Relaxed structures: Fd-3m C(100) on Pca21 ZrO2(100)

4 cells of C(100) on 1 of ZrO2(100), with [01-1] along [010]; the film is strained by +1.0% and +0.6% in the plane and −0.1% along its normal. The learned potential PET-MAD placed the film on the substrate, for up to three pairs of terminations. DFT then relaxed up to 6 Å on each side of the interface, with the rest of the substrate held and the rest of the film rigid, and the same atoms of each slab alone.

The strained slab of Fd-3m C(100) alone (C64H8), relaxed in r2SCAN+rVV10:
72
Lattice="5.0641 0 0 0 5.0854 0 0 0 28" pbc="T T F"
C 0.509 1.077 6.929
C 3.042 1.073 6.934
C 3.041 2.449 6.934
C 0.51 2.453 6.93
C 1.773 0.589 7.602
C 4.31 0.591 7.605
C 1.775 2.936 7.606
C 4.308 2.934 7.604
C 1.775 4.306 8.403
C 4.306 4.305 8.4
C 1.776 1.76 8.667
C 4.307 1.762 8.669
C 0.507 4.309 9.347
C 3.042 4.304 9.347
C 0.51 1.766 9.498
C 3.041 1.763 9.501
C 0.51 0.481 10.316
C 3.042 0.477 10.316
C 3.042 3.048 10.317
C 0.51 3.05 10.316
C 1.776 0.495 11.203
C 4.308 0.495 11.203
C 1.776 3.038 11.203
C 4.308 3.038 11.203
C 1.776 1.767 12.092
C 4.308 1.767 12.092
C 1.776 4.309 12.092
C 4.308 4.309 12.092
C 0.51 1.767 12.98
C 3.042 1.767 12.98
C 0.51 4.309 12.98
C 3.042 4.309 12.98
C 0.51 0.495 13.868
C 3.042 0.495 13.868
C 0.51 3.038 13.868
C 3.042 3.038 13.868
C 1.776 0.495 14.757
C 4.308 0.495 14.757
C 1.776 3.038 14.757
C 4.308 3.038 14.757
C 1.776 1.767 15.645
C 4.308 1.767 15.645
C 1.776 4.309 15.645
C 4.308 4.309 15.645
C 0.511 1.766 16.529
C 3.043 1.766 16.529
C 0.511 4.309 16.529
C 3.043 4.309 16.529
C 0.511 0.495 17.415
C 3.043 0.495 17.415
C 0.511 3.038 17.415
C 3.043 3.038 17.415
C 1.778 0.492 18.296
C 4.31 0.492 18.296
C 1.778 3.035 18.296
C 4.31 3.035 18.296
C 1.778 1.761 19.195
C 4.31 1.761 19.195
C 1.778 4.304 19.195
C 4.31 4.304 19.195
C 0.513 1.916 20.028
C 3.045 1.916 20.028
C 0.513 4.459 20.028
C 3.045 4.459 20.028
H 0.507 0.38 20.283
H 3.04 0.38 20.283
H 0.507 2.922 20.283
H 3.04 2.922 20.283
H 0.517 1.507 21.038
H 3.049 1.507 21.038
H 0.517 4.05 21.038
H 3.049 4.05 21.038
